Relaxed surfaces of BaSrSb3 (Pnna)

Miller indices refer to the conventional cell with roughly a = 15.4 Å, b = 6.8 Å, c = 6.7 Å. A slab's termination, or an adsorbate's site, needn't be the most stable one. Unless it was free, the lattice is the bulk crystal's, which may come from another functional.

A (101) slab with N added as an adsorbate (8 Ba, 1 N, 24 Sb and 8 Sr atoms), relaxed in RPBE with the first 30 atoms held:
41
Lattice="6.9292 0 0 0 17.0526 0 0 0 26.9812" pbc="T T F"
Sb 3.636 5.024 6.505
Sb 6.758 13.55 6.505
Sr 5.218 2.109 7.709
Sr 5.176 10.635 7.709
Sb 1.884 3.054 7.842
Ba 0.085 6.11 7.767
Sb 3.471 7.633 7.764
Sb 1.58 11.581 7.842
Ba 3.38 14.636 7.767
Sb 6.923 16.159 7.764
Sb 5.197 8.201 10.233
Sb 5.197 16.728 10.233
Sb 6.656 3.47 10.392
Sb 3.738 11.996 10.392
Ba 3.465 5.041 10.463
Ba 0 13.567 10.463
Sr 1.732 0.695 10.679
Sr 1.732 9.221 10.679
Sb 0.273 6.159 11.569
Sb 3.191 14.685 11.569
Sb 3.738 2.367 12.913
Sb 6.656 10.894 12.913
Sr 5.197 7.832 13.802
Sr 5.197 16.358 13.802
Ba 0 3.485 14.018
Ba 3.465 12.012 14.018
Sb 3.191 5.056 14.089
Sb 0.273 13.583 14.089
Sb 1.732 0.325 14.248
Sb 1.732 8.851 14.248
Sb 5.22 14.073 16.402
Sb 5.326 5.466 16.639
Sb 6.927 0.88 16.704
Ba 3.541 2.399 16.702
Sb 3.568 9.275 16.65
Sr 1.737 6.404 16.763
Ba 0.227 11.008 16.891
Sr 1.688 14.852 16.958
Sb 0.157 3.483 17.94
N 1.808 12.671 17.939
Sb 3.626 11.942 18.083

A (101) slab with N added as an adsorbate (8 Ba, 1 N, 24 Sb and 8 Sr atoms), relaxed in RPBE with the first 30 atoms held:
41
Lattice="6.9292 0 0 0 17.0526 0 0 0 26.9812" pbc="T T F"
Sb 3.636 5.024 6.505
Sb 6.758 13.55 6.505
Sr 5.218 2.109 7.709
Sr 5.176 10.635 7.709
Sb 1.884 3.054 7.842
Ba 0.085 6.11 7.767
Sb 3.471 7.633 7.764
Sb 1.58 11.581 7.842
Ba 3.38 14.636 7.767
Sb 6.923 16.159 7.764
Sb 5.197 8.201 10.233
Sb 5.197 16.728 10.233
Sb 6.656 3.47 10.392
Sb 3.738 11.996 10.392
Ba 3.465 5.041 10.463
Ba 0 13.567 10.463
Sr 1.732 0.695 10.679
Sr 1.732 9.221 10.679
Sb 0.273 6.159 11.569
Sb 3.191 14.685 11.569
Sb 3.738 2.367 12.913
Sb 6.656 10.894 12.913
Sr 5.197 7.832 13.802
Sr 5.197 16.358 13.802
Ba 0 3.485 14.018
Ba 3.465 12.012 14.018
Sb 3.191 5.056 14.089
Sb 0.273 13.583 14.089
Sb 1.732 0.325 14.248
Sb 1.732 8.851 14.248
N 3.854 13.121 16.439
Sb 5.311 5.435 16.617
Sb 5.548 14.403 16.579
Sb 0.044 0.861 16.738
Ba 3.569 2.392 16.719
Sb 3.539 9.204 16.662
Ba 6.711 11.042 16.692
Sr 2.085 14.843 16.673
Sr 1.696 6.384 16.753
Sb 0.188 3.475 17.953
Sb 3.301 11.747 17.978

A (101) slab (8 Ba, 24 Sb and 8 Sr atoms), relaxed in RPBE with the first 30 atoms held:
40
Lattice="6.9292 0 0 0 17.0526 0 0 0 26.9812" pbc="T T F"
Sb 3.636 5.024 6.505
Sb 6.758 13.55 6.505
Sr 5.218 2.109 7.709
Sr 5.176 10.635 7.709
Sb 1.884 3.054 7.842
Ba 0.085 6.11 7.767
Sb 3.471 7.633 7.764
Sb 1.58 11.581 7.842
Ba 3.38 14.636 7.767
Sb 6.923 16.159 7.764
Sb 5.197 8.201 10.233
Sb 5.197 16.728 10.233
Sb 6.656 3.47 10.392
Sb 3.738 11.996 10.392
Ba 3.465 5.041 10.463
Ba 0 13.567 10.463
Sr 1.732 0.695 10.679
Sr 1.732 9.221 10.679
Sb 0.273 6.159 11.569
Sb 3.191 14.685 11.569
Sb 3.738 2.367 12.913
Sb 6.656 10.894 12.913
Sr 5.197 7.832 13.802
Sr 5.197 16.358 13.802
Ba 0 3.485 14.018
Ba 3.465 12.012 14.018
Sb 3.191 5.056 14.089
Sb 0.273 13.583 14.089
Sb 1.732 0.325 14.248
Sb 1.732 8.851 14.248
Sb 5.342 5.47 16.637
Sb 5.062 14.002 16.64
Sb 6.923 0.891 16.713
Ba 3.546 2.422 16.713
Sb 3.481 9.415 16.707
Ba 6.855 10.936 16.709
Sr 1.751 6.418 16.767
Sr 1.726 14.951 16.762
Sb 0.17 3.502 17.967
Sb 3.305 12.024 17.959

A (101) slab (8 Ba, 24 Sb and 8 Sr atoms), relaxed in r2SCAN+rVV10 with the first 20 atoms held:
40
Lattice="6.7819 0 0 0 16.6952 0 0 0 26.7647" pbc="T T F"
Sb 5.086 8.02 11.415
Sb 5.086 16.368 11.415
Sb 6.508 3.389 11.586
Ba 3.391 4.935 11.64
Sb 3.665 11.736 11.586
Ba 0 13.283 11.64
Sr 1.695 0.67 11.851
Sr 1.695 9.017 11.851
Sb 0.274 6.025 12.738
Sb 3.117 14.373 12.738
Sb 3.665 2.322 14.026
Sb 6.508 10.67 14.026
Sr 5.086 7.678 14.914
Sr 5.086 16.026 14.914
Ba 0 3.413 15.124
Ba 3.391 11.76 15.124
Sb 3.117 4.959 15.179
Sb 0.274 13.306 15.179
Sb 1.695 0.327 15.349
Sb 1.695 8.675 15.349
Sb 3.568 4.929 7.75
Sb 6.604 13.277 7.75
Sr 5.151 2.068 8.901
Sr 5.022 10.416 8.901
Sb 1.883 2.975 9.041
Ba 0.094 5.996 8.97
Sb 3.388 7.484 9.02
Sb 1.508 11.322 9.041
Ba 3.297 14.344 8.97
Sb 0.003 15.831 9.02
Sb 6.779 0.864 17.744
Sb 5.274 5.373 17.723
Sb 3.394 9.211 17.744
Sb 4.899 13.721 17.723
Ba 3.485 2.352 17.794
Ba 6.688 10.699 17.794
Sr 1.76 6.28 17.863
Sr 1.631 14.627 17.863
Sb 0.177 3.419 19.014
Sb 3.214 11.766 19.014

A (101) slab (8 Ba, 24 Sb and 8 Sr atoms), relaxed in r2SCAN+rVV10 with the first 20 atoms held:
40
Lattice="6.7819 0 0 0 16.6952 0 0 0 25.8606" pbc="T T F"
Sb 3.665 2.322 10.511
Sb 6.508 10.67 10.511
Sr 5.086 7.678 11.399
Sr 5.086 16.026 11.399
Ba 0 3.413 11.609
Ba 3.391 11.76 11.609
Sb 3.117 4.959 11.663
Sb 0.274 13.306 11.663
Sb 1.695 0.327 11.834
Sb 1.695 8.675 11.834
Sb 5.086 5.343 14.026
Sb 5.086 13.691 14.026
Sb 6.508 0.711 14.197
Sb 3.665 9.059 14.197
Ba 3.391 2.258 14.252
Ba 0 10.605 14.252
Sr 1.695 6.34 14.462
Sr 1.695 14.687 14.462
Sb 0.274 3.348 15.349
Sb 3.117 11.695 15.349
Sb 6.359 3.269 8.119
Ba 3.441 4.926 8.059
Sb 5.259 7.998 8.062
Sb 3.814 11.616 8.119
Ba 6.732 13.274 8.059
Sb 4.914 16.345 8.062
Sr 1.553 0.566 8.495
Sr 1.838 8.914 8.495
Sb 0.17 5.901 9.101
Sb 3.221 14.249 9.101
Sb 6.612 8.116 16.759
Sb 3.561 16.464 16.759
Sr 4.944 5.104 17.366
Sr 5.229 13.451 17.366
Sb 2.968 2.402 17.741
Sb 0.423 10.749 17.741
Ba 0.05 0.744 17.802
Sb 1.523 6.02 17.799
Ba 3.341 9.092 17.802
Sb 1.868 14.367 17.799

A (210) slab (12 Ba, 36 Sb and 12 Sr atoms), relaxed in r2SCAN+rVV10 with the first 26 atoms held:
60
Lattice="6.6859 0 0 0 20.4451 0 0 0 31.0235" pbc="T T F"
Sb 0.34 1.87 12.225
Sb 6.346 12.093 12.225
Ba 3.572 0.612 12.974
Ba 3.113 10.835 12.974
Sb 6.346 9.576 13.724
Sb 0.34 19.799 13.724
Sr 1.671 6.848 14.243
Sr 5.014 17.071 14.243
Sb 3.003 3.756 14.352
Sb 3.683 13.979 14.352
Sb 5.014 6.034 14.965
Sb 1.671 16.257 14.965
Ba 6.456 2.862 15.512
Ba 0.23 13.084 15.512
Sb 1.671 9.911 16.059
Sb 5.014 20.134 16.059
Sb 3.003 1.967 16.671
Sb 3.683 12.19 16.671
Sr 5.014 9.098 16.78
Sr 1.671 19.32 16.78
Sb 0.34 6.369 17.3
Sb 6.346 16.592 17.3
Ba 3.572 5.111 18.049
Ba 3.113 15.334 18.049
Sb 0.34 3.853 18.798
Sb 6.346 14.076 18.798
Ba 3.619 6.304 8.317
Sb 0.287 5.37 8.697
Sb 6.616 15.035 8.897
Sb 3.25 19.658 9.244
Sr 1.647 2.318 9.317
Sr 4.472 12.643 9.44
Sb 3.525 9.457 9.5
Sb 1.151 12.364 9.642
Sb 4.956 1.523 9.728
Ba 0.238 8.72 10.285
Ba 6.507 18.689 10.254
Sb 1.789 5.317 11.138
Sb 4.945 15.54 11.232
Sb 3.065 17.957 11.531
Sr 5.151 4.577 11.723
Sb 3.888 7.706 11.759
Sr 1.588 14.971 11.804
Sr 5.098 0.975 19.219
Sb 2.798 8.24 19.264
Sr 1.535 11.369 19.301
Sb 3.621 18.434 19.493
Sb 1.741 0.406 19.791
Sb 4.897 10.629 19.886
Ba 6.448 7.225 20.738
Ba 0.178 17.702 20.77
Sb 1.73 14.423 21.296
Sb 5.535 3.582 21.382
Sb 3.161 6.488 21.523
Sr 2.214 3.303 21.584
Sr 5.039 13.628 21.706
Sb 3.436 16.733 21.779
Sb 0.07 0.911 22.127
Sb 6.399 10.576 22.326
Ba 3.067 9.642 22.707

A (001) slab (8 Ba, 24 Sb and 8 Sr atoms), relaxed in r2SCAN+rVV10 with the first 14 atoms held:
40
Lattice="6.7819 0 0 0 15.298 0 0 0 29.8516" pbc="T T F"
Sr 5.086 0 13.254
Sb 1.695 1.088 13.254
Sb 5.086 6.561 13.254
Sr 1.695 7.649 13.254
Sb 6.508 10.035 14.586
Sb 0.274 12.912 14.586
Ba 3.391 3.824 14.696
Ba 3.391 11.473 15.155
Sb 6.508 2.386 15.266
Sb 0.274 5.263 15.266
Sr 1.695 0 16.597
Sr 5.086 7.649 16.597
Sb 1.695 8.736 16.597
Sb 5.086 14.21 16.597
Sb 6.772 10.054 7.958
Sb 0.01 12.893 7.958
Ba 3.391 11.473 8.525
Sb 1.675 8.678 9.901
Sb 5.107 14.269 9.901
Sr 5.121 7.827 10.046
Sr 1.661 15.12 10.046
Sb 3.528 2.391 11.198
Sb 3.254 5.258 11.198
Ba 0 11.473 11.4
Ba 0 3.824 11.843
Sb 3.737 10.048 12.07
Sb 3.045 12.899 12.07
Sb 3.737 2.399 17.782
Sb 3.045 5.25 17.782
Ba 0 11.473 18.008
Ba 0 3.824 18.452
Sb 3.528 10.04 18.653
Sb 3.254 12.907 18.653
Sr 5.121 0.178 19.806
Sr 1.661 7.471 19.806
Sb 1.675 1.029 19.95
Sb 5.107 6.62 19.95
Ba 3.391 3.824 21.327
Sb 6.772 2.405 21.894
Sb 0.01 5.244 21.894

A (110) slab (8 Ba, 24 Sb and 8 Sr atoms), relaxed in r2SCAN+rVV10 with the first 20 atoms held:
40
Lattice="6.6859 0 0 0 16.7338 0 0 0 26.7668" pbc="T T F"
Sb 3.683 14.442 11
Sb 1.671 10.048 11.393
Sb 0.34 6.297 11.501
Sr 5.014 0.687 11.834
Ba 3.572 4.871 11.833
Sr 5.014 9.054 11.833
Ba 0.23 13.238 11.833
Sb 0.34 3.444 12.166
Sb 1.671 16.427 12.274
Sb 3.683 12.033 12.667
Sb 3.003 7.449 14.1
Sb 5.014 3.056 14.493
Sb 6.346 16.038 14.601
Sr 1.671 2.062 14.933
Ba 6.456 6.245 14.933
Sr 1.671 10.428 14.933
Ba 3.113 14.612 14.933
Sb 6.346 13.186 15.266
Sb 5.014 9.434 15.374
Sb 3.003 5.041 15.767
Sb 3.15 4.704 7.779
Sb 6.359 13.301 8.387
Sb 4.725 0.271 8.51
Ba 6.382 3.566 8.613
Sr 1.577 7.591 8.823
Ba 3.206 11.885 8.777
Sr 1.428 16.149 8.888
Sb 4.827 6.73 9.019
Sb 6.581 10.552 9.027
Sb 3.001 2.363 9.497
Sb 3.685 0.385 17.27
Sb 0.105 8.93 17.74
Sb 1.859 12.752 17.748
Sr 5.258 3.333 17.879
Sr 5.109 11.891 17.944
Ba 3.48 7.597 17.989
Ba 0.304 15.917 18.154
Sb 1.961 2.478 18.257
Sb 0.327 6.182 18.379
Sb 3.536 14.779 18.988

A (100) slab (4 Ba, 12 Sb and 4 Sr atoms), relaxed in r2SCAN+rVV10 with the first 8 atoms held:
20
Lattice="6.6859 0 0 0 6.7819 0 0 0 29.7995" pbc="T T F"
Ba 6.456 0 12.812
Ba 3.572 3.391 12.812
Sb 3.003 0.274 14.251
Sb 0.34 3.117 14.251
Sb 5.014 5.086 15.549
Sr 5.014 1.695 16.637
Sr 1.671 5.086 16.636
Sb 1.671 1.695 17.724
Sb 1.671 5.086 8.345
Sr 1.671 1.695 8.863
Sr 5.014 5.086 8.9
Sb 5.014 1.695 10.021
Sb 0.547 3.86 11.064
Sb 2.796 6.313 11.064
Sb 6.553 3.524 19.171
Sb 3.476 6.649 19.171
Ba 0.071 0.071 20.797
Ba 3.272 3.32 20.797
Sb 6.64 3.434 21.923
Sb 3.389 6.738 21.923

A (310) slab (12 Ba, 36 Sb and 12 Sr atoms), relaxed in r2SCAN+rVV10 with the first 22 atoms held:
60
Lattice="6.6859 0 0 0 25.4552 0 0 0 28.0948" pbc="T T F"
Sb 0.34 3.925 11.976
Sb 6.346 21.53 12.043
Sb 1.671 14.736 12.159
Sb 3.683 17.091 12.305
Sr 5.014 1.355 13.029
Ba 6.456 7.719 13.028
Sr 5.014 14.083 13.028
Ba 3.113 20.447 13.028
Sb 3.683 23.802 13.752
Sb 1.671 0.702 13.898
Sb 6.346 19.363 14.014
Sb 0.34 11.513 14.081
Sb 5.014 4.719 14.197
Sb 3.003 7.073 14.343
Sr 1.671 4.066 15.066
Ba 3.572 10.429 15.066
Sr 1.671 16.793 15.066
Ba 0.23 23.157 15.066
Sb 3.003 13.785 15.79
Sb 5.014 16.139 15.936
Sb 6.346 1.495 16.119
Sb 0.34 9.346 16.051
Sb 2.195 9.231 8.229
Sb 0 23.795 8.164
Sb 3.959 11.49 8.743
Ba 0.06 2.064 8.949
Sr 5.503 8.576 8.862
Ba 3.369 15.019 9.12
Sr 4.502 21.549 9.149
Sb 1.165 21.324 9.473
Sb 0.302 5.701 9.763
Sb 3.417 1.563 9.914
Sb 0.021 14.417 9.87
Sb 3.389 18.473 9.86
Sb 5.009 24.67 10.404
Sr 1.279 11.442 10.816
Ba 0.095 17.88 10.812
Ba 3.594 4.937 10.961
Sb 2.686 8.33 10.97
Sr 1.696 24.322 11.059
Sb 4.618 10.644 11.444
Sb 2.068 20.232 16.651
Sr 4.99 6.553 17.036
Ba 3.092 0.484 17.134
Sb 4 22.546 17.125
Ba 6.591 12.995 17.283
Sr 5.407 19.434 17.279
Sb 1.677 6.206 17.691
Sb 3.269 3.858 18.181
Sb 3.297 12.403 18.234
Sb 6.665 16.459 18.225
Sb 6.384 25.175 18.331
Sb 5.521 9.552 18.621
Sr 2.184 9.327 18.946
Ba 3.316 15.856 18.975
Ba 6.626 3.357 19.146
Sr 1.183 22.3 19.233
Sb 2.727 19.386 19.352
Sb 0 7.081 19.931
Sb 4.491 21.645 19.866

A (301) slab (12 Ba, 36 Sb and 12 Sr atoms), relaxed in r2SCAN+rVV10 with the first 20 atoms held:
60
Lattice="6.7819 0 0 0 25.2257 0 0 0 27.6659" pbc="T T F"
Sb 5.086 5.986 11.955
Sb 5.086 18.599 11.955
Sb 3.117 3.599 12.142
Sb 0.274 16.212 12.142
Sr 1.695 6.645 12.819
Sr 1.695 19.258 12.819
Ba 3.391 0.156 12.959
Ba 0 12.769 12.959
Sb 0.274 1.481 13.757
Sb 3.117 14.094 13.757
Sb 6.508 9.151 13.909
Sb 3.665 21.764 13.909
Ba 3.391 10.476 14.707
Ba 0 23.089 14.707
Sr 5.086 3.987 14.846
Sr 5.086 16.6 14.846
Sb 3.665 7.033 15.524
Sb 6.508 19.646 15.524
Sb 1.695 4.647 15.711
Sb 1.695 17.259 15.711
Sb 2.78 9.213 8.462
Sb 4.416 11.575 8.474
Sb 0.611 21.826 8.462
Sb 5.757 24.188 8.474
Sr 1.058 11.945 8.765
Sr 2.333 24.558 8.765
Ba 3.336 5.694 8.954
Ba 0.055 18.307 8.954
Sb 3.414 2.244 9.693
Sb 6.733 6.362 9.662
Sb 6.759 14.857 9.693
Sb 3.44 18.975 9.662
Ba 6.731 2.934 10.555
Ba 3.442 15.547 10.555
Sr 5.209 9.146 10.761
Sr 4.963 21.759 10.761
Sb 1.777 9.707 11.265
Sb 1.614 22.319 11.265
Sb 3.579 12.133 11.384
Sb 6.594 24.746 11.384
Sb 0.188 11.112 16.281
Sb 3.203 23.725 16.281
Sb 5.005 0.926 16.401
Sb 5.168 13.539 16.401
Sr 1.572 1.486 16.904
Sr 1.819 14.099 16.904
Ba 0.051 7.698 17.111
Ba 3.34 20.311 17.111
Sb 0.049 4.27 18.004
Sb 3.368 8.389 17.973
Sb 3.342 16.883 18.004
Sb 0.023 21.001 17.973
Ba 3.446 4.939 18.712
Ba 6.727 17.551 18.712
Sr 4.449 11.3 18.901
Sr 5.724 23.913 18.901
Sb 4.002 1.419 19.204
Sb 1.025 11.67 19.191
Sb 6.171 14.032 19.204
Sb 2.366 24.283 19.191

A (201) slab (12 Ba, 36 Sb and 12 Sr atoms), relaxed in r2SCAN+rVV10 with the first 24 atoms held:
60
Lattice="6.7819 0 0 0 20.3183 0 0 0 30.5561" pbc="T T F"
Sb 1.695 8.519 12.218
Ba 0 1.672 12.588
Ba 0 11.529 12.934
Sb 5.086 4.681 13.304
Sb 3.117 12.987 13.452
Sb 3.117 2.38 13.964
Sr 1.695 5.5 14.02
Sr 5.086 15.659 14.019
Sb 6.508 18.779 14.075
Sb 6.508 8.173 14.587
Sb 1.695 16.478 14.735
Ba 3.391 9.631 15.105
Ba 3.391 19.488 15.451
Sb 5.086 12.64 15.821
Sb 0.274 0.627 15.969
Sr 5.086 3.3 16.536
Sb 0.274 10.339 16.481
Sr 1.695 13.459 16.537
Sb 3.665 6.42 16.592
Sb 3.665 16.132 17.104
Sb 1.695 4.119 17.252
Ba 0 17.59 17.622
Ba 0 7.129 17.968
Sb 5.086 0.281 18.338
Ba 0.311 16.135 8.205
Sb 3.705 17.137 8.473
Sb 4.353 9.271 8.732
Sb 0.071 2.83 9.021
Sr 1.017 9.881 9.059
Sr 5.138 20.064 9.179
Sb 0.245 13.014 9.401
Sb 2.62 7.111 9.532
Sb 1.746 0.492 9.557
Ba 3.715 13.858 10.022
Ba 3.474 3.698 10.242
Sb 0.166 4.903 10.937
Sb 5.204 17.186 10.93
Sb 3.644 10.666 11.386
Sr 5.146 7.648 11.57
Sr 1.869 17.832 11.553
Sb 0.761 14.654 11.72
Sb 3.563 0.344 12.027
Sb 3.219 8.456 18.529
Sb 6.02 14.464 18.836
Sr 1.636 1.152 18.986
Sr 4.913 11.286 19.003
Sb 3.138 18.452 19.17
Sb 6.616 3.898 19.619
Sb 1.577 11.932 19.627
Ba 3.308 5.103 20.314
Ba 3.067 15.261 20.534
Sb 4.162 1.689 21.024
Sb 5.036 8.308 20.999
Sb 6.536 16.105 21.155
Sr 1.644 9.054 21.377
Sb 6.71 5.97 21.536
Sr 5.765 19.237 21.497
Sb 2.429 19.848 21.825
Sb 3.077 11.982 22.084
Ba 6.471 12.984 22.351
